Relaxed structures from a DFT study of Rh on In's site in In2O3 (Ia-3)

They can include metastable forms and reference structures, such as a clean host or a free molecule. Learned potentials proposed many of the starting structures, and made any amorphous part.

A periodic cell (In63O96Rh), relaxed in DD-r2SCAN (23.2% exact exchange):
160
Lattice="-10.079 0 10.079 -10.079 0 -10.079 0 -10.079 -10.079" pbc="T T T"
In -10.445 -10.056 -17.657
O -8.901 -8.98 -16.677
O -11.695 -8.849 -16.3
In -10.103 -7.578 -15.483
In -7.566 -9.74 -15.117
O -13.553 -8.891 -14.009
O -8.982 -8.524 -13.935
O -11.179 -6.599 -13.939
O -6.231 -8.974 -13.56
In -12.597 -7.556 -12.601
In -7.56 -7.559 -12.598
In -10.419 -5.039 -12.604
O -11.267 -8.971 -11.634
O -8.889 -6.145 -11.636
O -14.011 -8.521 -11.269
O -3.941 -8.52 -11.257
O -6.138 -6.595 -11.261
O -11.185 -3.481 -11.269
O -8.519 -8.889 -11.182
O -11.636 -6.227 -11.19
In -10.078 -7.558 -10.421
In -12.598 -9.738 -10.079
In -2.54 -9.714 -10.055
In -7.555 -5.379 -10.079
In -12.598 -4.697 -10.08
In -15.12 -7.56 -9.737
In -5.017 -7.54 -9.713
In -10.079 -2.514 -9.739
O -16.676 -8.891 -8.97
O -6.573 -8.889 -8.971
O -13.561 -6.229 -8.974
O -8.522 -3.849 -8.973
O -11.639 -1.179 -8.979
O -11.184 -8.521 -8.889
O -8.968 -6.596 -8.891
O -3.425 -6.269 -8.896
O -14.011 -3.483 -8.891
O -1.183 -8.464 -8.849
O -13.93 -8.975 -8.52
O -3.811 -8.897 -8.463
O -16.31 -6.148 -8.52
O -6.219 -6.139 -8.519
O -11.267 -3.928 -8.522
O -8.897 -1.098 -8.523
In -5.362 -10.057 -7.551
In -17.642 -7.561 -7.556
In -12.599 -7.559 -7.559
In -7.557 -7.557 -7.561
Rh -2.521 -7.559 -7.559
In -14.778 -5.039 -7.56
In -9.737 -5.038 -7.56
In -12.597 -2.517 -7.561
In -7.56 -2.52 -7.559
In -4.675 -5.063 -7.539
O -1.23 -6.222 -6.654
O -8.889 -8.971 -6.597
O -11.269 -6.144 -6.597
O -16.311 -3.935 -6.596
O -6.223 -3.942 -6.594
O -13.931 -1.109 -6.605
O -3.858 -6.655 -6.269
O -16.231 -8.522 -6.226
O -6.149 -8.513 -6.227
O -14.015 -6.598 -6.228
O -8.976 -3.479 -6.229
O -11.187 -1.532 -6.229
O -11.638 -8.89 -6.143
O -18.626 -6.23 -6.146
O -8.523 -6.227 -6.147
O -3.481 -3.861 -6.138
O -13.56 -3.849 -6.147
O -6.598 -1.191 -6.144
In -10.079 -7.558 -5.38
In -15.121 -2.519 -5.382
In -5.041 -2.525 -5.378
In -2.501 -5.405 -5.062
In -12.607 -0.322 -5.061
In -7.559 -9.736 -5.037
In -12.601 -5.381 -5.038
In -17.647 -4.701 -5.043
In -7.56 -4.699 -5.039
In -15.121 -7.56 -4.696
In -5.018 -7.567 -4.717
In -10.084 -2.512 -4.701
O -13.563 -8.892 -3.927
O -16.68 -6.23 -3.936
O -6.589 -6.234 -3.943
O -1.556 -3.857 -3.941
O -11.638 -3.847 -3.934
O -16.225 -3.485 -3.852
O -14.012 -1.554 -3.856
O -8.523 -1.191 -3.931
O -8.975 -8.521 -3.847
O -11.188 -6.598 -3.849
O -6.148 -3.483 -3.848
O -3.935 -1.558 -3.848
O -6.223 -8.972 -3.485
O -13.932 -6.148 -3.483
O -3.85 -6.147 -3.507
O -18.968 -3.932 -3.482
O -8.893 -3.934 -3.484
O -11.274 -1.096 -3.49
In -9.742 -10.075 -2.511
In -12.602 -7.562 -2.516
In -7.56 -7.559 -2.519
In -15.46 -5.04 -2.519
In -10.423 -5.038 -2.518
In -5.378 -5.043 -2.527
In -17.636 -2.517 -2.522
In -12.6 -2.52 -2.519
In -7.563 -2.522 -2.516
In -2.521 -2.52 -2.519
In -14.776 -0.002 -2.52
In -9.739 0 -2.519
In -4.701 -0.001 -2.514
O -8.897 -6.147 -1.553
O -3.85 -3.936 -1.56
O -16.306 -1.106 -1.554
O -6.231 -1.108 -1.556
O -11.27 -8.972 -1.532
O -13.925 -3.944 -1.548
O -6.145 -6.597 -1.192
O -11.187 -3.486 -1.183
O -19.051 -1.557 -1.19
O -8.974 -1.555 -1.186
O -8.531 -8.884 -1.095
O -11.646 -6.228 -1.108
O -6.595 -3.853 -1.105
O -16.676 -3.848 -1.107
O -13.562 -1.192 -1.104
O -3.485 -1.183 -1.097
In -10.102 -7.552 -0.321
In -15.115 -2.528 -0.337
In -5.04 -2.52 -0.34
In -7.561 -5.382 -0.001
In -12.592 -4.718 0.023
In -17.639 -0.341 0.001
In -7.552 -0.338 0.004
In -10.078 -2.521 0.344
O -8.526 -3.856 1.108
O -11.639 -1.19 1.109
O -8.971 -6.606 1.189
O -14.012 -3.507 1.191
O -16.223 -1.561 1.191
O -6.136 -1.548 1.195
O -11.268 -3.931 1.567
O -8.888 -1.105 1.558
In -9.758 -5.061 2.513
In -12.602 -2.523 2.523
In -7.56 -2.52 2.52
In -15.462 -0.002 2.521
In -10.421 0 2.522
O -13.932 -1.112 3.484
O -8.984 -3.491 3.846
O -11.188 -1.556 3.853
O -6.594 -1.183 3.933
In -12.601 -0.342 5.042
In -10.08 -2.52 5.381
O -8.525 -1.187 6.146
O -11.27 -1.103 6.601

A periodic cell (In63O96Rh, charge +2, net moment 2 μB), relaxed in r2SCAN:
160
Lattice="-10.1569 0 10.1569 -10.1569 0 -10.1569 0 -10.1569 -10.1569" pbc="T T T"
O -9.063 -9.026 -16.804
O -11.94 -8.842 -16.499
In -10.142 -7.602 -15.579
In -7.627 -9.819 -15.223
O -13.64 -8.968 -14.13
O -11.273 -6.655 -14.086
O -9.049 -8.589 -14.047
O -6.277 -9.04 -13.662
In -12.693 -7.624 -12.693
In -7.618 -7.618 -12.695
In -10.493 -5.069 -12.694
O -11.35 -9.037 -11.725
O -8.96 -6.196 -11.729
O -14.118 -8.591 -11.361
O -11.275 -3.507 -11.354
O -8.574 -8.957 -11.267
O -3.964 -8.58 -11.305
O -6.188 -6.647 -11.344
O -11.723 -6.273 -11.299
In -10.147 -7.619 -10.497
In -12.694 -9.815 -10.152
In -2.551 -9.805 -10.16
In -7.61 -5.417 -10.168
In -12.697 -4.736 -10.163
In -15.236 -7.62 -9.815
In -5.095 -7.634 -9.812
In -10.142 -2.55 -9.825
O -16.813 -8.967 -9.033
O -6.604 -8.968 -9.027
O -11.266 -8.583 -8.958
O -8.991 -6.65 -8.963
O -13.663 -6.276 -9.046
O -8.575 -3.888 -9.038
O -14.112 -3.506 -8.965
O -11.719 -1.165 -9.049
O -1.23 -8.49 -8.905
O -3.297 -6.394 -8.891
O -14.042 -9.043 -8.585
O -16.44 -6.198 -8.589
O -6.174 -6.21 -8.587
O -11.345 -3.941 -8.587
O -8.955 -1.111 -8.595
O -3.803 -8.941 -8.472
In -10.507 -0.008 -7.667
In -10.501 -10.155 -7.61
In -5.428 -10.155 -7.586
In -17.783 -7.617 -7.63
In -12.697 -7.618 -7.617
In -7.611 -7.619 -7.604
Rh -2.54 -7.618 -7.617
In -14.893 -5.08 -7.624
In -9.811 -5.076 -7.616
In -4.73 -5.071 -7.567
In -12.697 -2.539 -7.625
In -7.618 -2.539 -7.617
O -1.276 -6.295 -6.762
O -16.44 -3.969 -6.652
O -14.042 -1.116 -6.664
O -8.953 -9.038 -6.645
O -11.352 -6.193 -6.649
O -6.282 -3.968 -6.639
O -16.403 -8.586 -6.271
O -6.187 -8.575 -6.269
O -14.128 -6.652 -6.276
O -3.85 -6.746 -6.33
O -9.058 -3.491 -6.279
O -11.284 -1.478 -6.274
O -11.73 -8.96 -6.188
O -18.79 -6.268 -6.207
O -8.581 -6.269 -6.201
O -13.661 -3.873 -6.201
O -3.518 -3.914 -6.185
O -6.662 -1.191 -6.196
In -10.158 -7.616 -5.419
In -15.247 -2.554 -5.424
In -5.095 -2.529 -5.409
In -7.626 -9.816 -5.067
In -12.7 -5.421 -5.082
In -2.529 -5.431 -5.074
In -17.784 -4.733 -5.08
In -7.631 -4.731 -5.068
In -12.741 -0.366 -5.076
In -15.247 -7.617 -4.737
In -5.071 -7.644 -4.73
In -10.162 -2.521 -4.738
O -16.82 -6.278 -3.967
O -6.638 -6.283 -3.976
O -11.73 -3.869 -3.971
O -1.566 -3.891 -3.969
O -8.595 -1.193 -3.956
O -13.671 -8.962 -3.935
O -9.044 -8.585 -3.873
O -11.276 -6.644 -3.873
O -16.355 -3.515 -3.882
O -6.201 -3.509 -3.88
O -14.134 -1.577 -3.881
O -3.962 -1.572 -3.88
O -3.883 -6.21 -3.552
O -6.266 -9.047 -3.506
O -14.044 -6.199 -3.509
O -19.117 -3.961 -3.512
O -8.964 -3.953 -3.513
O -11.368 -1.101 -3.52
In -10.499 -5.068 -2.551
In -9.815 -10.155 -2.528
In -12.701 -7.611 -2.541
In -7.618 -7.618 -2.539
In -15.579 -5.076 -2.547
In -5.422 -5.081 -2.549
In -17.773 -2.539 -2.543
In -12.697 -2.539 -2.539
In -7.621 -2.54 -2.535
In -2.54 -2.539 -2.539
In -14.894 -0.011 -2.526
In -9.815 -0.003 -2.53
In -4.744 -0.01 -2.54
O -8.971 -6.189 -1.571
O -14.026 -3.978 -1.557
O -3.879 -3.968 -1.582
O -16.43 -1.126 -1.565
O -6.277 -1.118 -1.566
O -11.354 -9.026 -1.525
O -6.193 -6.651 -1.204
O -11.259 -3.502 -1.196
O -19.193 -1.57 -1.197
O -9.039 -1.564 -1.195
O -8.599 -8.953 -1.101
O -11.754 -6.268 -1.104
O -16.799 -3.886 -1.121
O -6.645 -3.882 -1.12
O -13.664 -1.21 -1.106
O -3.514 -1.188 -1.108
In -10.165 -7.592 -0.348
In -15.232 -2.558 -0.34
In -5.082 -2.546 -0.344
In -7.611 -5.42 -0.011
In -12.653 -4.713 -0.001
In -17.763 -0.347 -0.009
In -7.61 -0.346 0.003
In -10.147 -2.525 0.347
O -8.588 -3.883 1.108
O -11.733 -1.205 1.124
O -9.05 -6.661 1.192
O -14.11 -3.601 1.197
O -16.336 -1.588 1.202
O -6.181 -1.559 1.207
O -11.352 -3.963 1.587
O -8.954 -1.109 1.575
In -9.809 -5.081 2.509
In -12.697 -2.54 2.548
In -7.618 -2.539 2.54
In -15.583 -0.002 2.539
O -14.048 -1.138 3.51
O -9.056 -3.52 3.873
O -11.282 -1.573 3.888
O -6.649 -1.195 3.972
In -12.697 -0.343 5.086
In -10.155 -2.533 5.424
O -8.592 -1.197 6.2
O -11.358 -1.111 6.662

A periodic cell (In63O96Rh, charge +1, net moment 1 μB), relaxed in r2SCAN:
160
Lattice="-10.1569 0 10.1569 -10.1569 0 -10.1569 0 -10.1569 -10.1569" pbc="T T T"
In -10.518 -10.15 -17.806
O -9.001 -9.042 -16.799
O -11.837 -8.906 -16.482
In -10.166 -7.643 -15.595
In -7.621 -9.818 -15.227
O -13.651 -8.965 -14.125
O -11.274 -6.656 -14.091
O -9.051 -8.592 -14.04
O -6.275 -9.04 -13.659
In -12.695 -7.623 -12.701
In -7.619 -7.618 -12.696
In -10.499 -5.076 -12.705
O -11.351 -9.037 -11.728
O -8.962 -6.196 -11.732
O -14.118 -8.589 -11.359
O -6.187 -6.644 -11.351
O -11.273 -3.51 -11.357
O -8.576 -8.957 -11.263
O -3.963 -8.58 -11.3
O -11.727 -6.275 -11.3
In -10.154 -7.618 -10.502
In -12.696 -9.813 -10.156
In -7.616 -5.417 -10.164
In -12.696 -4.737 -10.164
In -2.542 -9.8 -10.146
In -15.237 -7.621 -9.813
In -5.071 -7.593 -9.796
In -10.151 -2.543 -9.82
O -11.725 -1.184 -9.05
O -16.81 -8.964 -9.035
O -6.589 -8.962 -9.035
O -11.271 -8.585 -8.96
O -9.02 -6.65 -8.964
O -13.664 -6.277 -9.046
O -8.583 -3.883 -9.039
O -14.116 -3.51 -8.963
O -1.204 -8.512 -8.915
O -3.401 -6.33 -8.909
O -14.041 -9.043 -8.586
O -16.439 -6.2 -8.583
O -6.236 -6.194 -8.592
O -11.351 -3.955 -8.589
O -8.963 -1.109 -8.591
O -3.786 -8.939 -8.463
In -10.502 -10.155 -7.613
In -5.419 -10.145 -7.591
In -17.781 -7.621 -7.618
In -12.697 -7.618 -7.617
In -7.613 -7.614 -7.616
Rh -2.54 -7.618 -7.617
In -14.892 -5.081 -7.621
In -9.812 -5.077 -7.617
In -4.719 -5.086 -7.585
In -12.695 -2.541 -7.623
In -7.619 -2.539 -7.617
O -1.294 -6.296 -6.771
O -8.956 -9.036 -6.651
O -14.043 -1.116 -6.667
O -11.354 -6.193 -6.649
O -16.441 -3.969 -6.65
O -6.275 -3.97 -6.643
O -16.374 -8.585 -6.27
O -6.195 -8.576 -6.273
O -14.123 -6.651 -6.274
O -3.877 -6.724 -6.32
O -9.05 -3.499 -6.277
O -11.282 -1.522 -6.274
O -11.73 -8.959 -6.189
O -18.805 -6.274 -6.199
O -8.584 -6.272 -6.2
O -13.665 -3.877 -6.198
O -3.512 -3.894 -6.184
O -6.655 -1.195 -6.195
In -10.158 -7.614 -5.421
In -15.243 -2.547 -5.424
In -5.086 -2.536 -5.414
In -7.624 -9.812 -5.072
In -12.698 -5.422 -5.078
In -2.539 -5.436 -5.088
In -17.789 -4.737 -5.082
In -7.624 -4.732 -5.074
In -12.72 -0.342 -5.092
In -15.24 -7.618 -4.732
In -5.067 -7.635 -4.741
In -10.162 -2.528 -4.736
O -16.818 -6.278 -3.971
O -6.64 -6.282 -3.973
O -11.73 -3.875 -3.965
O -1.569 -3.893 -3.971
O -8.59 -1.198 -3.957
O -13.668 -8.961 -3.934
O -9.044 -8.585 -3.877
O -11.277 -6.647 -3.875
O -16.356 -3.513 -3.884
O -6.198 -3.509 -3.879
O -14.125 -1.572 -3.888
O -3.964 -1.569 -3.877
O -6.27 -9.043 -3.51
O -14.044 -6.198 -3.506
O -3.883 -6.202 -3.538
O -19.118 -3.96 -3.512
O -8.963 -3.959 -3.51
O -11.363 -1.102 -3.518
In -9.815 -10.154 -2.531
In -12.699 -7.613 -2.533
In -7.619 -7.618 -2.539
In -15.582 -5.075 -2.545
In -10.502 -5.072 -2.542
In -5.422 -5.081 -2.546
In -17.774 -2.537 -2.543
In -12.697 -2.539 -2.539
In -7.62 -2.542 -2.535
In -2.54 -2.539 -2.539
In -14.892 -0.007 -2.535
In -9.813 -0.004 -2.532
In -4.739 -0.003 -2.529
O -8.967 -6.193 -1.567
O -14.031 -3.977 -1.559
O -3.88 -3.965 -1.578
O -16.431 -1.12 -1.567
O -6.276 -1.118 -1.565
O -11.354 -9.034 -1.539
O -6.193 -6.65 -1.201
O -11.27 -3.507 -1.189
O -19.196 -1.57 -1.199
O -9.038 -1.566 -1.193
O -8.597 -8.954 -1.104
O -11.743 -6.27 -1.109
O -16.805 -3.881 -1.12
O -6.645 -3.883 -1.116
O -13.664 -1.204 -1.112
O -3.511 -1.186 -1.106
In -10.171 -7.601 -0.336
In -15.232 -2.551 -0.341
In -5.079 -2.543 -0.342
In -7.613 -5.423 -0.005
In -12.675 -4.737 0.015
In -17.77 -0.346 -0.003
In -7.605 -0.342 0.005
In -10.151 -2.531 0.347
O -8.588 -3.885 1.112
O -11.73 -1.202 1.121
O -9.042 -6.66 1.196
O -14.113 -3.557 1.197
O -16.344 -1.58 1.2
O -6.18 -1.558 1.208
O -11.351 -3.963 1.589
O -8.953 -1.109 1.573
In -9.818 -5.091 2.514
In -12.7 -2.538 2.546
In -7.619 -2.539 2.54
In -15.582 -0.002 2.54
O -14.043 -1.124 3.512
O -9.057 -3.52 3.872
O -11.278 -1.568 3.886
O -6.649 -1.194 3.968
In -12.698 -0.342 5.086
In -10.158 -2.536 5.422
O -8.592 -1.196 6.196
O -11.357 -1.114 6.658

A periodic cell (In63O96Rh), relaxed in r2SCAN:
160
Lattice="-10.1569 0 10.1569 -10.1569 0 -10.1569 0 -10.1569 -10.1569" pbc="T T T"
In -10.525 -10.134 -17.794
O -8.969 -9.049 -16.806
O -11.786 -8.919 -16.431
In -10.18 -7.638 -15.602
In -7.623 -9.815 -15.234
O -13.656 -8.961 -14.116
O -9.049 -8.589 -14.043
O -11.265 -6.651 -14.046
O -6.278 -9.042 -13.664
In -12.694 -7.614 -12.698
In -7.618 -7.618 -12.695
In -10.5 -5.078 -12.7
O -11.353 -9.039 -11.726
O -8.959 -6.194 -11.727
O -14.118 -8.585 -11.355
O -11.273 -3.508 -11.355
O -8.583 -8.959 -11.269
O -3.972 -8.585 -11.345
O -6.188 -6.647 -11.348
O -11.728 -6.274 -11.277
In -10.156 -7.617 -10.502
In -12.696 -9.812 -10.157
In -7.614 -5.421 -10.157
In -12.696 -4.733 -10.158
In -2.561 -9.79 -10.134
In -15.237 -7.619 -9.812
In -5.057 -7.597 -9.789
In -10.157 -2.534 -9.814
O -16.806 -8.962 -9.038
O -6.624 -8.959 -9.039
O -11.272 -8.586 -8.959
O -9.037 -6.649 -8.961
O -13.665 -6.276 -9.041
O -3.451 -6.317 -8.96
O -8.587 -3.88 -9.041
O -14.118 -3.509 -8.961
O -11.73 -1.189 -9.049
O -1.197 -8.529 -8.918
O -14.039 -9.043 -8.585
O -16.435 -6.197 -8.584
O -6.268 -6.186 -8.585
O -11.353 -3.958 -8.586
O -8.966 -1.108 -8.588
O -3.841 -8.961 -8.529
In -5.404 -10.134 -7.609
In -17.778 -7.62 -7.614
In -12.697 -7.618 -7.617
In -7.616 -7.615 -7.621
Rh -2.54 -7.618 -7.617
In -14.892 -5.078 -7.618
In -9.812 -5.077 -7.618
In -4.712 -5.101 -7.597
In -12.693 -2.537 -7.62
In -7.618 -2.539 -7.617
O -1.239 -6.275 -6.706
O -14.04 -1.119 -6.658
O -8.959 -9.039 -6.65
O -11.355 -6.193 -6.649
O -16.436 -3.964 -6.649
O -6.27 -3.97 -6.646
O -16.357 -8.587 -6.273
O -6.198 -8.576 -6.274
O -3.883 -6.706 -6.316
O -14.122 -6.65 -6.275
O -9.045 -3.504 -6.275
O -11.275 -1.545 -6.276
O -11.729 -8.96 -6.193
O -18.77 -6.277 -6.195
O -8.588 -6.274 -6.196
O -13.664 -3.88 -6.196
O -3.507 -3.89 -6.185
O -6.65 -1.199 -6.193
In -10.157 -7.617 -5.422
In -15.238 -2.538 -5.424
In -5.08 -2.544 -5.42
In -7.617 -9.811 -5.076
In -12.698 -5.423 -5.077
In -2.519 -5.446 -5.1
In -17.784 -4.737 -5.082
In -7.619 -4.734 -5.078
In -12.705 -0.324 -5.101
In -5.057 -7.626 -4.753
In -15.238 -7.619 -4.732
In -10.162 -2.531 -4.736
O -13.666 -8.962 -3.957
O -16.811 -6.276 -3.965
O -6.641 -6.281 -3.972
O -11.729 -3.879 -3.963
O -1.569 -3.887 -3.97
O -8.588 -1.2 -3.959
O -9.043 -8.586 -3.878
O -11.276 -6.651 -3.879
O -16.352 -3.51 -3.884
O -6.197 -3.509 -3.878
O -14.118 -1.567 -3.887
O -3.964 -1.571 -3.879
O -6.27 -9.039 -3.511
O -14.041 -6.197 -3.508
O -3.881 -6.195 -3.533
O -19.115 -3.961 -3.508
O -8.964 -3.963 -3.509
O -11.36 -1.106 -3.516
In -9.816 -10.153 -2.531
In -12.7 -7.621 -2.536
In -7.618 -7.618 -2.539
In -15.58 -5.078 -2.539
In -10.504 -5.077 -2.538
In -5.421 -5.082 -2.547
In -17.772 -2.536 -2.542
In -12.697 -2.539 -2.539
In -7.621 -2.542 -2.535
In -2.54 -2.539 -2.539
In -14.89 -0.002 -2.54
In -9.814 0 -2.538
In -4.737 -0.001 -2.534
O -8.967 -6.197 -1.566
O -14.033 -3.973 -1.561
O -3.881 -3.966 -1.574
O -16.43 -1.116 -1.568
O -6.279 -1.118 -1.569
O -11.356 -9.04 -1.544
O -6.194 -6.649 -1.199
O -11.275 -3.512 -1.19
O -19.196 -1.57 -1.199
O -9.042 -1.569 -1.193
O -8.596 -8.954 -1.105
O -11.738 -6.275 -1.118
O -16.806 -3.879 -1.118
O -6.648 -3.884 -1.115
O -13.665 -1.2 -1.114
O -3.511 -1.192 -1.108
In -10.18 -7.61 -0.324
In -15.232 -2.547 -0.341
In -5.079 -2.54 -0.343
In -7.619 -5.425 -0.001
In -12.689 -4.754 0.023
In -17.775 -0.344 0.001
In -7.61 -0.342 0.005
In -10.156 -2.54 0.347
O -8.592 -3.888 1.119
O -11.73 -1.199 1.119
O -9.039 -6.659 1.197
O -14.119 -3.534 1.199
O -16.349 -1.575 1.198
O -6.185 -1.562 1.203
O -11.354 -3.96 1.581
O -8.958 -1.115 1.572
In -9.833 -5.101 2.532
In -12.7 -2.542 2.543
In -7.618 -2.539 2.54
In -15.582 -0.002 2.541
In -10.502 -0.001 2.541
O -14.041 -1.121 3.509
O -9.052 -3.517 3.877
O -11.276 -1.569 3.884
O -6.645 -1.19 3.961
In -12.698 -0.345 5.081
In -10.158 -2.539 5.423
O -8.589 -1.194 6.195
O -11.356 -1.113 6.654
